Relaxed structures from a DFT study of one Ne atom in amorphous Si3N4

They can include metastable forms, forms that only their symmetry keeps from distorting, and reference structures, such as a clean host or a free molecule. Many lattices were held, and may come from another functional. Learned potentials proposed many of the starting structures, and made any amorphous part.

A cell of the film with one added Ne (64 N, 1 Ne and 48 Si atoms), relaxed in r2SCAN+rVV10:
113
Lattice="10.575 -0.0639 0.2611 -0.0641 10.5987 0.2634 0.2628 0.2641 11.0132" pbc="T T T"
N 5.795 4.85 0.33
Si 4.95 8.957 0.349
N 2.043 1.334 0.425
Si 6.708 3.36 0.373
Si 6.743 6.386 0.397
Si 9.262 5.001 0.463
Ne 9.451 8.075 0.468
N 1.375 6.849 0.722
Si 4.167 4.895 0.937
N 8.305 3.7 0.992
Si 2.785 7.723 1.173
Si 5.806 0.811 1.546
N 4.042 6.524 1.694
Si 2.886 2.007 1.823
N 6.423 2.37 1.789
N 7.311 10.529 1.835
N 10.264 10.373 1.894
N 3.534 3.649 1.972
N 9.546 5.696 2.018
N 6.873 6.544 2.111
N 4.948 8.863 2.101
N 4.15 0.777 2.23
Si 0.452 6.511 2.192
N 2.298 9.058 2.239
Si 8.814 0.06 2.502
Si 7.967 2.886 2.506
Si 5.358 7.232 2.633
Si 0.721 9.532 2.732
Si 3.721 9.742 2.937
N 1.609 2.524 3.014
Si 8.106 5.695 3.005
N 9.106 1.696 3.114
Si 2.427 4.089 3.209
N 1.498 5.613 3.243
N 10.577 7.926 3.206
Si 0.198 1.764 3.678
N 7.606 4.127 3.669
N 8.388 9.466 3.972
N 0.573 10.641 4.13
N 5.375 7.151 4.336
N 8.356 6.676 4.365
Si 9.342 8.067 4.351
N 3.753 9.318 4.57
N 3.126 4.544 4.732
Si 1.911 5.749 4.957
Si 6.808 3.868 5.211
Si 6.892 6.885 5.231
N 6.254 0.203 5.332
Si 4.083 7.774 5.334
N 5.298 2.98 5.478
Si 7.626 9.866 5.487
N 10.477 2.306 5.566
N 0.66 5 5.816
N 10.162 8.433 5.835
Si 4.655 9.994 5.837
N 8.989 0.144 5.946
N 6.463 5.389 5.935
N 2.655 7.006 5.891
Si 3.81 3.691 6.047
Si 10.586 10.127 5.984
N 7.312 8.269 6.186
N 4.024 0.705 6.288
Si 5.56 1.501 6.329
N 7.778 2.883 6.264
Si 0.843 3.376 6.348
Si 9.051 1.782 6.362
N 2.421 2.707 6.551
N 1.055 0.203 6.837
N 4.745 8.516 6.753
Si 2.607 1.064 7.119
Si 9.694 7.766 7.344
N 4.312 4.564 7.539
Si 5.865 5.294 7.54
Si 10.392 5.425 7.491
N 8.844 6.242 7.527
N 0.485 6.988 7.596
Si 2.118 7.303 7.595
Si 6.253 8.346 7.606
N 5.996 1.798 7.973
Si 7.388 2.811 8.02
N 8.778 1.526 8.116
N 10.534 3.796 8.127
N 7.065 4.427 8.445
N 6.275 6.779 8.379
N 2.138 8.821 8.37
N 9.635 9.112 8.413
N 6.788 9.666 8.435
Si 0.646 9.74 8.489
Si 8.314 10.199 8.649
N 3.213 0.762 8.806
Si 7.788 5.945 8.818
N 2.46 6.135 8.753
Si 3.341 4.694 8.974
N 2.287 3.317 9.215
Si 0.626 3.556 9.443
Si 5.798 1.622 9.665
Si 2.704 9.775 9.671
Si 8.915 1.629 9.869
Si 3.163 2.066 9.981
N 7.378 2.461 10.076
N 1.048 10.212 10.113
N 8.619 10.556 10.34
N 4.69 2.605 10.408
N 0.431 4.998 10.413
Si 1.887 6.002 10.428
N 8.382 6.175 10.449
N 10.438 2.096 10.452
N 3.409 5.208 10.642
N 5.916 0.246 10.84
N 3.676 8.883 10.779
Si 0.769 0.856 11.014
N 6.676 8.375 11.033
Si 7.457 9.949 11.352

A cell of the film with one added Ne (64 N, 1 Ne and 48 Si atoms), relaxed in r2SCAN+rVV10:
113
Lattice="10.575 -0.0639 0.2611 -0.0641 10.5987 0.2634 0.2628 0.2641 11.0132" pbc="T T T"
N 5.775 4.855 0.315
N 2.046 1.335 0.448
Si 6.703 3.37 0.365
Si 9.238 5.056 0.423
Si 6.718 6.397 0.393
Si 4.948 8.967 0.353
N 1.362 6.864 0.71
Si 4.148 4.893 0.934
N 8.294 3.738 0.976
Si 2.78 7.726 1.167
Ne 0.277 3.4 1.389
Si 5.825 0.812 1.545
N 4.026 6.521 1.693
N 6.438 2.374 1.781
N 7.319 10.527 1.838
Si 2.915 1.985 1.856
N 10.265 10.355 1.893
N 3.54 3.638 1.978
N 9.528 5.743 1.983
N 6.852 6.538 2.106
N 4.949 8.855 2.102
N 4.178 0.767 2.233
Si 0.449 6.511 2.182
N 2.302 9.06 2.238
Si 8.823 0.06 2.507
Si 7.981 2.895 2.494
Si 5.343 7.225 2.633
Si 0.723 9.52 2.736
Si 3.729 9.737 2.938
Si 8.099 5.703 2.989
N 9.128 1.699 3.107
N 1.711 2.451 3.131
Si 2.457 4.065 3.238
N 1.488 5.579 3.232
N 10.588 7.915 3.223
Si 0.235 1.737 3.709
N 7.617 4.129 3.664
N 8.391 9.465 3.974
N 0.568 10.614 4.141
N 5.365 7.146 4.336
N 8.347 6.677 4.355
Si 9.341 8.062 4.354
N 3.753 9.321 4.571
N 3.142 4.561 4.745
Si 1.906 5.749 4.948
Si 6.816 3.866 5.209
Si 6.886 6.882 5.225
N 6.252 0.203 5.335
Si 4.078 7.777 5.331
N 5.302 2.98 5.479
Si 7.623 9.862 5.487
N 10.48 2.293 5.575
N 0.66 4.996 5.81
N 10.154 8.423 5.842
Si 4.651 9.996 5.84
N 6.465 5.385 5.933
N 2.645 7.016 5.878
N 8.986 0.138 5.951
Si 10.581 10.113 5.995
Si 3.815 3.693 6.056
N 7.299 8.267 6.178
N 4.023 0.705 6.296
Si 5.561 1.502 6.331
N 7.784 2.883 6.268
Si 0.845 3.373 6.344
Si 9.051 1.774 6.369
N 2.423 2.711 6.555
N 1.051 0.203 6.843
N 4.736 8.517 6.755
Si 2.605 1.067 7.124
Si 9.704 7.758 7.353
N 4.315 4.556 7.549
Si 5.865 5.291 7.539
Si 10.39 5.418 7.486
N 8.847 6.242 7.526
N 0.494 6.976 7.597
Si 2.123 7.311 7.585
Si 6.247 8.346 7.601
N 5.997 1.799 7.974
Si 7.391 2.811 8.027
N 8.776 1.515 8.122
N 10.523 3.784 8.108
N 7.069 4.43 8.448
N 6.268 6.779 8.37
N 2.136 8.825 8.37
N 9.638 9.105 8.417
N 6.789 9.661 8.434
Si 0.645 9.739 8.496
N 2.497 6.158 8.749
Si 8.315 10.19 8.652
N 3.205 0.77 8.815
Si 7.78 5.958 8.809
Si 3.339 4.696 8.982
N 2.273 3.324 9.222
Si 0.609 3.57 9.425
Si 5.795 1.625 9.666
Si 2.704 9.778 9.671
Si 8.917 1.621 9.873
Si 3.154 2.075 9.993
N 7.38 2.46 10.074
N 1.048 10.207 10.12
N 0.386 5.066 10.319
N 8.632 10.541 10.347
N 4.687 2.611 10.405
Si 1.868 6.026 10.404
N 8.361 6.226 10.437
N 10.44 2.099 10.451
N 3.369 5.198 10.657
N 5.923 0.251 10.843
N 3.677 8.889 10.779
Si 0.774 0.85 11.019
N 6.666 8.381 11.032
Si 7.463 9.942 11.357

A cell of the film with one added Ne (64 N, 1 Ne and 48 Si atoms), relaxed in r2SCAN+rVV10:
113
Lattice="10.575 -0.0639 0.2611 -0.0641 10.5987 0.2634 0.2628 0.2641 11.0132" pbc="T T T"
N 5.785 4.865 0.344
N 2.021 1.321 0.417
Si 6.704 3.378 0.389
Si 6.733 6.405 0.416
Si 4.935 8.979 0.353
Si 9.251 5.029 0.462
N 1.36 6.872 0.707
Si 4.139 4.92 0.911
N 8.301 3.722 0.999
Si 2.773 7.742 1.167
Si 5.79 0.839 1.557
N 4.03 6.547 1.692
Si 2.845 2.015 1.807
N 6.419 2.396 1.812
N 7.291 10.552 1.849
N 3.433 3.671 1.906
N 10.238 10.366 1.885
N 9.531 5.739 2.005
N 6.866 6.56 2.128
N 4.933 8.89 2.106
N 4.128 0.804 2.232
Si 0.437 6.539 2.177
N 2.285 9.075 2.236
Si 8.799 0.067 2.506
Si 7.982 2.902 2.517
Si 5.349 7.266 2.636
Si 0.706 9.545 2.727
Si 3.702 9.767 2.94
N 1.572 2.524 3.008
Si 8.113 5.713 3.016
N 9.102 1.697 3.115
Si 2.368 4.094 3.188
N 1.465 5.627 3.235
N 10.564 7.943 3.204
Ne 5.246 4.64 3.332
Si 0.177 1.767 3.687
N 7.691 4.13 3.707
N 8.368 9.478 3.976
N 0.558 10.648 4.128
N 5.373 7.195 4.344
Si 9.332 8.086 4.349
N 8.349 6.697 4.375
N 3.734 9.344 4.574
N 3.075 4.525 4.722
Si 1.886 5.755 4.949
Si 6.846 3.88 5.24
Si 6.886 6.908 5.239
N 6.245 0.219 5.343
Si 4.069 7.798 5.334
N 5.312 3 5.493
Si 7.617 9.883 5.495
N 10.47 2.312 5.577
N 0.637 5.014 5.819
N 10.147 8.448 5.83
Si 4.643 10.016 5.84
N 8.982 0.16 5.943
N 6.464 5.405 5.936
N 2.642 7.014 5.876
Si 3.797 3.696 6.038
Si 10.575 10.136 5.983
N 7.309 8.286 6.206
N 4.013 0.727 6.292
Si 5.552 1.518 6.343
N 7.79 2.899 6.301
Si 9.052 1.786 6.389
Si 0.831 3.392 6.352
N 2.408 2.719 6.562
N 1.044 0.205 6.837
N 4.731 8.537 6.755
Si 2.591 1.073 7.121
Si 9.655 7.78 7.333
N 4.296 4.581 7.525
Si 5.851 5.307 7.54
Si 10.373 5.44 7.495
N 8.821 6.249 7.536
N 0.456 7.013 7.577
Si 2.09 7.313 7.575
Si 6.234 8.363 7.616
N 5.986 1.811 7.987
Si 7.379 2.823 8.047
N 8.765 1.517 8.138
N 10.519 3.808 8.133
N 6.254 6.793 8.382
N 2.125 8.823 8.367
N 9.611 9.121 8.411
N 7.042 4.441 8.462
Si 0.628 9.735 8.486
N 6.767 9.678 8.455
N 2.403 6.123 8.715
Si 8.296 10.199 8.676
N 3.19 0.771 8.806
Si 7.766 5.963 8.828
Si 3.319 4.711 8.953
N 2.276 3.333 9.23
Si 0.612 3.567 9.449
Si 5.785 1.635 9.678
Si 2.687 9.782 9.666
Si 8.904 1.628 9.887
Si 3.147 2.071 9.982
N 7.37 2.473 10.09
N 1.027 10.204 10.11
N 4.671 2.612 10.418
N 0.418 5.012 10.415
Si 1.867 6.027 10.406
N 8.619 10.549 10.367
N 10.427 2.103 10.459
N 8.372 6.211 10.457
N 3.417 5.276 10.598
N 3.666 8.902 10.777
N 5.908 0.264 10.85
Si 0.748 0.848 11.008
N 6.66 8.389 11.051
Si 7.446 9.957 11.376

A cell of the film with one added Ne (64 N, 1 Ne and 48 Si atoms), relaxed in r2SCAN+rVV10:
113
Lattice="10.575 -0.0639 0.2611 -0.0641 10.5987 0.2634 0.2628 0.2641 11.0132" pbc="T T T"
N 5.81 4.838 0.328
N 2.051 1.326 0.418
Si 6.729 3.354 0.371
Si 6.747 6.382 0.404
Si 9.263 5.012 0.454
N 1.388 6.837 0.731
Si 4.178 4.889 0.933
N 8.323 3.699 0.988
Si 2.795 7.756 1.101
Si 5.823 0.812 1.544
N 4.071 6.536 1.634
Si 2.9 1.998 1.813
N 6.446 2.367 1.786
N 7.316 10.52 1.847
N 10.252 10.344 1.877
N 3.525 3.65 1.975
N 9.524 5.734 1.991
N 6.871 6.537 2.118
N 4.942 8.862 2.095
N 2.305 9.156 2.128
N 4.177 0.793 2.233
Si 0.447 6.476 2.193
Si 8.822 0.047 2.504
Si 7.988 2.883 2.503
Si 5.364 7.234 2.628
Si 0.732 9.531 2.703
Si 3.724 9.766 2.923
N 1.626 2.473 3.015
Si 8.108 5.696 3.004
N 0.061 7.97 2.965
N 9.121 1.684 3.112
Si 2.396 4.048 3.212
N 1.373 5.479 3.274
Ne 2.772 7.339 3.57
Si 0.208 1.74 3.682
N 7.627 4.122 3.669
N 8.408 9.447 3.971
N 0.575 10.617 4.123
N 5.377 7.156 4.342
N 8.37 6.672 4.365
Si 9.373 8.053 4.351
N 3.764 9.323 4.569
N 3.117 4.523 4.728
Si 1.883 5.687 4.999
Si 6.825 3.864 5.213
Si 6.901 6.883 5.227
N 6.273 0.203 5.328
Si 4.094 7.775 5.376
N 5.313 2.98 5.478
Si 7.639 9.853 5.484
N 10.485 2.287 5.571
N 10.18 8.413 5.842
Si 4.668 10.006 5.825
N 9.001 0.128 5.941
N 0.644 4.97 5.865
N 6.475 5.386 5.934
N 2.674 6.958 5.939
Si 3.815 3.679 6.046
Si 10.598 10.11 5.981
N 7.319 8.262 6.191
N 4.039 0.714 6.281
Si 5.579 1.502 6.329
N 7.792 2.875 6.271
Si 9.057 1.761 6.365
Si 0.834 3.347 6.377
N 2.422 2.698 6.556
N 1.066 0.19 6.833
N 4.756 8.537 6.766
Si 2.618 1.055 7.111
Si 9.7 7.749 7.35
N 4.315 4.553 7.537
Si 5.868 5.287 7.537
Si 10.382 5.404 7.531
N 8.841 6.232 7.534
N 0.481 6.968 7.623
Si 2.117 7.278 7.611
Si 6.262 8.346 7.612
N 6.009 1.792 7.974
Si 7.401 2.805 8.03
N 8.787 1.5 8.121
N 10.516 3.769 8.158
N 6.271 6.775 8.377
N 2.146 8.808 8.357
N 9.643 9.101 8.412
N 6.798 9.66 8.447
N 7.065 4.422 8.45
Si 0.655 9.723 8.486
Si 8.326 10.183 8.661
N 3.222 0.757 8.794
Si 7.782 5.945 8.821
N 2.46 6.119 8.771
Si 3.345 4.679 8.975
N 2.29 3.304 9.213
Si 0.631 3.538 9.464
Si 2.722 9.772 9.643
Si 5.811 1.613 9.665
Si 8.931 1.61 9.873
Si 3.171 2.055 9.976
N 7.396 2.452 10.072
N 1.066 10.191 10.11
N 4.697 2.591 10.405
N 0.438 4.984 10.427
Si 1.897 5.978 10.44
N 8.39 6.191 10.447
N 8.647 10.532 10.354
N 10.449 2.075 10.464
N 3.417 5.18 10.643
N 3.715 8.873 10.723
N 5.938 0.242 10.841
Si 0.782 0.833 11.012
N 6.696 8.371 11.042
Si 5.234 9.22 11.354
Si 7.479 9.936 11.366

A cell of the film with one added Ne (64 N, 1 Ne and 48 Si atoms), relaxed in r2SCAN+rVV10:
113
Lattice="10.6199 -0.1581 -0.1058 -0.1581 10.6905 -0.1411 -0.1058 -0.1411 10.4792" pbc="T T T"
N 7.166 5.931 -0.069
Si 0.369 1.456 0.164
N 4.1 1.624 0.242
Si 9.951 3.577 0.169
N 8.556 9.391 0.234
N 9.395 1.927 0.295
Si 8.842 5.76 0.321
N 3.466 9.455 0.33
N 5.401 4.232 0.356
N 2.197 6.561 0.394
Si 6.977 10.075 0.37
Si 4.613 8.101 0.632
N 9.87 6.993 0.823
N 6.997 0.96 1.126
Si 4.47 3.084 1.139
Si 3.366 0.326 1.169
Si 5.982 5.635 1.191
N 6.05 8.896 1.226
N 8.959 4.404 1.344
Si 0.936 7.306 1.353
N 1.639 1.104 1.499
N 2.979 3.946 1.541
Si 9.392 8.496 1.456
N 4.592 6.637 1.603
N 0.482 9.068 1.717
Si 3.047 5.726 2.018
Si 1.912 2.854 2.386
N 5.348 2.459 2.519
Si 0.584 10.61 2.512
N 9.877 0.443 2.738
Si 6.841 1.516 2.718
N 6.745 5.296 2.693
N 3.805 0.187 2.824
N 0.344 3.336 2.812
N 1.535 6.423 2.78
N 8.295 8.11 2.801
Si 8.233 4.393 2.879
Si 6.7 8.819 2.912
N 8.09 2.635 3.172
Si 9.716 1.971 3.347
N 6.613 10.532 3.461
Si 4.263 1.71 3.564
N 3.98 5.3 3.737
N 2.864 2.605 3.824
N 9.396 5.338 3.947
Si 5.603 5.832 3.868
Si 2.969 9.92 3.97
Si 9.091 7.183 4.141
N 5.774 7.707 4.052
N 2.859 8.209 4.138
N 1.365 10.508 4.082
Si 0.137 4.292 4.322
Si 1.442 7.29 4.326
N -0.048 8.215 4.421
Si 3.224 4.069 4.693
N 10.109 2.689 4.941
N 5.191 1.538 4.953
Si 4.312 8.18 5.027
Si 5.904 0.018 5.074
N 1.652 4.612 5.126
N 4.294 9.86 5.102
Si 0.194 9.792 5.156
N 6.37 5.555 5.371
N 9.72 0.069 5.544
N 8.178 7.618 5.543
Si 6.515 7.191 5.886
Ne 2.874 1.077 6.139
N 1.402 6.936 6.072
Si 10.193 1.647 6.23
N 4.052 3.668 6.171
Si 5.186 2.371 6.397
N 4.827 7.475 6.445
N 6.652 10.478 6.379
N 6.742 2.965 6.46
Si 8.505 -0.071 6.722
Si 6.723 4.646 6.703
Si 1.65 5.393 6.667
N 0.821 9.581 6.783
Si 8.537 7.733 7.238
N 8.351 4.554 7.324
N 8.872 1.511 7.377
N 0.899 1.745 7.433
Si 0.896 7.97 7.353
N 0.557 4.476 7.636
Si 7.931 2.862 7.659
N 9.985 6.927 7.741
N 6.93 7.295 7.667
N 8.781 9.349 7.659
Si 3.948 4.321 7.781
N 5.021 1.419 7.9
N 2.896 5.626 7.881
Si 9.782 5.201 8.012
Si 6.003 0.013 8.052
Si 1.115 0.168 8.102
N 5.588 4.733 8.099
Si 5.308 7.748 8.087
N 4.879 9.414 8.438
Si 1.287 3.121 8.47
N 3.029 3.094 8.615
N 2.067 8.101 8.61
N 2.67 0.189 8.813
Si 3.691 1.575 9.01
Si 3.198 9.353 9.06
Si 8.918 9.928 9.218
N 7.336 0.076 9.34
N 7.298 2.915 9.302
Si 2.775 6.657 9.292
N 0.052 0.031 9.515
N 4.436 7.186 9.505
Si 6.38 4.365 9.565
N 9.627 4.783 9.621
N 0.729 2.884 10.076
Si 7.679 1.594 10.307

A cell of the film with one added Ne (64 N, 1 Ne and 48 Si atoms), relaxed in r2SCAN+rVV10:
113
Lattice="10.6199 -0.1581 -0.1058 -0.1581 10.6905 -0.1411 -0.1058 -0.1411 10.4792" pbc="T T T"
N 7.16 5.937 -0.066
Si 0.375 1.48 0.141
Si 9.944 3.592 0.144
N 8.574 9.399 0.236
N 4.099 1.617 0.25
N 9.403 1.936 0.306
Si 8.832 5.765 0.345
N 3.46 9.451 0.322
N 5.409 4.223 0.361
N 2.176 6.588 0.391
Si 6.989 10.073 0.376
Si 4.611 8.101 0.635
N 9.836 6.956 0.974
N 6.997 0.96 1.131
Si 4.469 3.079 1.144
Si 3.362 0.319 1.174
Si 5.977 5.635 1.192
N 6.049 8.901 1.232
N 8.93 4.38 1.325
Si 0.926 7.286 1.405
N 1.633 1.111 1.489
N 2.977 3.946 1.541
Si 9.379 8.509 1.503
N 4.587 6.635 1.609
N 0.476 9.062 1.762
Si 3.058 5.718 2.036
Si 1.904 2.856 2.382
N 5.336 2.455 2.532
Si 0.581 10.621 2.518
N 9.868 0.442 2.74
Si 6.828 1.516 2.722
N 6.74 5.304 2.696
N 3.794 0.182 2.832
N 0.335 3.341 2.798
N 1.548 6.402 2.801
N 8.275 8.145 2.833
Si 8.224 4.39 2.872
Si 6.678 8.832 2.928
N 8.076 2.635 3.171
Si 9.704 1.975 3.333
N 6.739 -0.146 3.616
Si 4.244 1.705 3.571
N 3.977 5.289 3.742
N 2.847 2.6 3.823
N 9.386 5.337 3.938
Si 5.597 5.834 3.872
Si 2.959 9.942 3.999
Si 9.082 7.184 4.142
N 5.755 7.714 4.061
N 2.86 8.229 4.126
N 1.359 10.532 4.098
Si 0.13 4.29 4.312
Si 1.456 7.293 4.32
N -0.046 8.201 4.436
Si 3.213 4.057 4.698
N 10.096 2.689 4.924
N 5.135 1.528 4.978
Si 4.3 8.186 5.044
Si 5.884 0.024 5.097
N 1.641 4.589 5.124
N 4.27 9.87 5.15
Si 0.192 9.79 5.151
N 6.364 5.552 5.373
N 9.721 0.063 5.539
N 8.163 7.627 5.535
Si 6.511 7.188 5.892
N 1.471 6.919 6.041
Si 10.217 1.643 6.204
N 4.034 3.664 6.183
Si 5.159 2.364 6.412
N 6.659 10.493 6.387
N 6.727 2.949 6.464
N 4.831 7.477 6.458
Si 8.517 -0.07 6.723
Si 6.719 4.634 6.7
Si 1.658 5.376 6.659
N 0.835 9.574 6.765
Si 8.549 7.732 7.219
N 0.983 1.742 7.345
N 8.348 4.539 7.319
Si 0.948 7.957 7.295
N 8.906 1.518 7.37
Si 7.935 2.852 7.649
N 0.553 4.461 7.618
N 10.007 6.894 7.628
N 6.943 7.286 7.669
N 8.788 9.345 7.664
Si 3.949 4.317 7.793
N 5.02 1.412 7.912
N 2.886 5.607 7.894
Si 9.783 5.197 7.99
Si 6.017 0.016 8.062
Si 1.146 0.179 8.06
N 5.589 4.729 8.102
Si 5.324 7.741 8.1
Si 1.303 3.115 8.438
N 2.151 8.091 8.528
N 4.911 9.41 8.459
N 3.039 3.091 8.632
N 2.684 0.182 8.801
Si 3.694 1.569 9.017
Si 3.222 9.352 9.045
Si 8.915 9.968 9.211
N 7.353 0.091 9.345
N 7.309 2.917 9.301
Si 2.785 6.658 9.29
N 0.043 0.108 9.457
N 4.451 7.173 9.517
Si 6.385 4.365 9.567
N 9.638 4.834 9.623
Ne 0.044 8.35 9.729
N 0.717 2.901 10.038
Si 7.686 1.605 10.321

A cell of the film with one added Ne (64 N, 1 Ne and 48 Si atoms), relaxed in r2SCAN+rVV10:
113
Lattice="10.6199 -0.1581 -0.1058 -0.1581 10.6905 -0.1411 -0.1058 -0.1411 10.4792" pbc="T T T"
N 7.181 5.937 -0.082
Si 0.401 1.458 0.147
N 4.112 1.644 0.24
Si 9.977 3.578 0.171
N 8.588 9.41 0.222
N 3.585 9.52 0.241
N 9.425 1.926 0.293
Si 8.85 5.759 0.32
N 5.431 4.228 0.351
N 2.192 6.571 0.39
Si 7.012 10.096 0.36
Si 4.688 8.111 0.571
N 9.861 6.994 0.849
N 7.016 0.979 1.115
Si 4.485 3.095 1.135
Si 3.414 0.334 1.172
Si 6.002 5.636 1.181
N 6.091 8.912 1.215
N 8.959 4.399 1.336
Si 0.923 7.294 1.361
N 1.661 1.11 1.495
N 2.994 3.958 1.538
Si 9.397 8.514 1.462
N 4.623 6.645 1.567
N 0.481 9.078 1.721
Si 3.072 5.729 2.02
Ne 2.983 8.47 2.172
Si 1.927 2.863 2.378
N 5.353 2.462 2.518
Si 0.599 10.629 2.515
N 9.889 0.459 2.731
Si 6.851 1.533 2.706
N 6.758 5.318 2.69
N 0.357 3.358 2.787
N 1.571 6.462 2.808
N 8.296 8.134 2.807
N 3.802 0.183 2.859
Si 8.241 4.406 2.876
Si 6.702 8.841 2.915
N 8.097 2.65 3.17
Si 9.726 1.989 3.333
N 6.774 -0.133 3.596
Si 4.264 1.718 3.566
N 3.995 5.313 3.724
N 2.869 2.62 3.823
N 9.409 5.356 3.933
Si 5.613 5.86 3.862
Si 9.097 7.201 4.138
N 5.756 7.739 4.056
Si 2.965 9.987 4.103
N 1.361 10.562 4.107
Si 0.154 4.314 4.303
Si 1.425 7.291 4.385
N -0.049 8.237 4.413
N 2.789 8.284 4.428
Si 3.236 4.083 4.69
N 10.129 2.711 4.919
N 5.175 1.558 4.963
Si 5.936 0.058 5.08
N 1.667 4.631 5.117
Si 4.322 8.218 5.103
Si 0.198 9.803 5.159
N 4.334 9.906 5.173
N 6.39 5.562 5.359
N 9.739 0.092 5.534
N 8.195 7.624 5.549
Si 6.54 7.189 5.898
N 1.295 6.901 6.106
Si 10.243 1.666 6.203
N 4.058 3.686 6.171
Si 5.187 2.387 6.404
N 6.855 -0.16 6.514
N 6.758 2.968 6.456
N 4.86 7.451 6.465
Si 8.544 -0.036 6.725
Si 6.739 4.65 6.692
Si 1.64 5.381 6.675
N 0.827 9.577 6.778
Si 8.558 7.748 7.247
N 8.366 4.57 7.318
N 8.938 1.546 7.376
N 0.998 1.75 7.352
Si 0.89 7.976 7.379
Si 7.962 2.877 7.646
N 0.556 4.46 7.635
N 6.963 7.295 7.676
N 8.799 9.368 7.65
Si 3.96 4.345 7.779
N 9.985 6.946 7.8
N 5.046 1.435 7.902
N 2.895 5.64 7.875
Si 6.038 0.033 8.04
Si 9.794 5.209 8.022
Si 1.164 0.184 8.058
N 5.604 4.742 8.089
Si 5.348 7.75 8.086
Si 1.318 3.118 8.45
N 4.926 9.417 8.391
N 3.057 3.118 8.623
N 2.102 8.125 8.598
N 2.713 0.21 8.76
Si 3.716 1.595 9.003
Si 3.247 9.386 9.005
Si 8.958 9.946 9.207
N 7.367 0.096 9.332
N 7.327 2.926 9.289
Si 2.786 6.676 9.29
N 0.093 0.052 9.48
N 4.466 7.179 9.48
Si 6.399 4.369 9.553
N 9.652 4.788 9.629
N 0.751 2.881 10.051
Si 7.708 1.61 10.298

A cell of the film with one added Ne (64 N, 1 Ne and 48 Si atoms), relaxed in r2SCAN+rVV10:
113
Lattice="10.6199 -0.1581 -0.1058 -0.1581 10.6905 -0.1411 -0.1058 -0.1411 10.4792" pbc="T T T"
N 7.166 5.912 -0.053
Si 0.396 1.457 0.149
Si 9.984 3.58 0.191
N 8.644 9.349 0.239
N 3.859 1.725 0.3
N 9.447 1.931 0.32
Si 8.845 5.746 0.342
N 3.424 9.453 0.346
N 5.378 4.231 0.378
N 2.196 6.559 0.425
Si 7.11 10.046 0.44
Si 4.613 8.117 0.653
N 9.884 6.964 0.868
Si 3.248 0.329 1.212
N 7.164 0.934 1.208
Si 4.418 3.109 1.176
Si 5.975 5.638 1.204
N 6.085 8.898 1.238
N 8.958 4.388 1.359
Si 0.946 7.297 1.388
N 1.578 1.092 1.538
Si 9.419 8.467 1.495
N 2.952 3.989 1.599
N 4.594 6.652 1.626
N 0.493 9.059 1.77
Si 3.047 5.744 2.062
Si 1.894 2.873 2.418
N 5.337 2.413 2.513
Si 0.549 10.611 2.563
Si 6.853 1.514 2.75
N 6.743 5.296 2.703
N 3.767 0.17 2.848
N 9.843 0.435 2.799
N 0.326 3.341 2.833
N 1.535 6.424 2.817
N 8.296 8.107 2.822
Si 8.232 4.395 2.897
Si 6.698 8.812 2.94
N 8.076 2.653 3.222
Si 9.698 1.975 3.378
N 6.589 10.525 3.495
Si 4.245 1.688 3.58
N 2.857 2.6 3.842
N 3.983 5.301 3.763
Si 5.608 5.82 3.886
N 9.396 5.343 3.962
Si 2.95 9.93 4.026
N 5.771 7.7 4.073
N 1.353 10.528 4.131
Si 9.089 7.178 4.162
N 2.846 8.217 4.164
Si 0.132 4.297 4.343
Si 1.434 7.295 4.353
N -0.056 8.217 4.446
Si 3.224 4.063 4.712
N 5.136 1.518 4.994
N 10.105 2.698 4.963
Si 4.302 8.164 5.047
Si 5.885 0.01 5.105
N 1.654 4.609 5.14
Si 0.187 9.788 5.184
N 4.279 9.849 5.158
N 6.389 5.521 5.377
N 9.722 0.069 5.567
N 8.168 7.603 5.555
Si 6.511 7.16 5.896
N 1.388 6.928 6.09
Si 10.216 1.642 6.236
N 4.053 3.667 6.189
Si 5.155 2.346 6.441
N 4.812 7.404 6.439
N 6.663 10.49 6.395
N 6.726 2.925 6.499
Si 8.517 -0.067 6.747
Si 6.721 4.612 6.716
Si 1.649 5.389 6.681
N 0.825 9.562 6.795
Si 8.525 7.72 7.247
N 8.343 4.527 7.348
N 8.91 1.512 7.407
N 0.977 1.734 7.375
Si 0.878 7.955 7.373
N 0.549 4.467 7.636
Si 7.931 2.839 7.689
N 6.917 7.283 7.672
N 8.79 9.331 7.66
Si 3.951 4.333 7.791
N 9.969 6.91 7.755
N 2.89 5.63 7.9
Si 6.002 -0.021 8.05
N 5.012 1.4 7.96
Si 9.774 5.185 8.025
Si 1.148 0.166 8.079
N 5.592 4.72 8.12
Si 5.287 7.714 8.078
N 4.847 9.369 8.354
Si 1.298 3.119 8.45
N 3.028 3.114 8.606
N 2.041 8.084 8.633
N 2.684 0.173 8.811
Si 3.643 1.596 9.037
Si 3.187 9.324 9.056
Si 8.954 9.912 9.214
N 7.299 2.888 9.339
Si 2.763 6.651 9.321
N 7.405 0.048 9.374
N 0.076 0.042 9.493
N 4.424 7.192 9.525
Si 6.375 4.341 9.592
N 9.638 4.777 9.639
N 0.756 2.881 10.061
Si 7.741 1.578 10.342
Ne 5.293 0.07 10.387
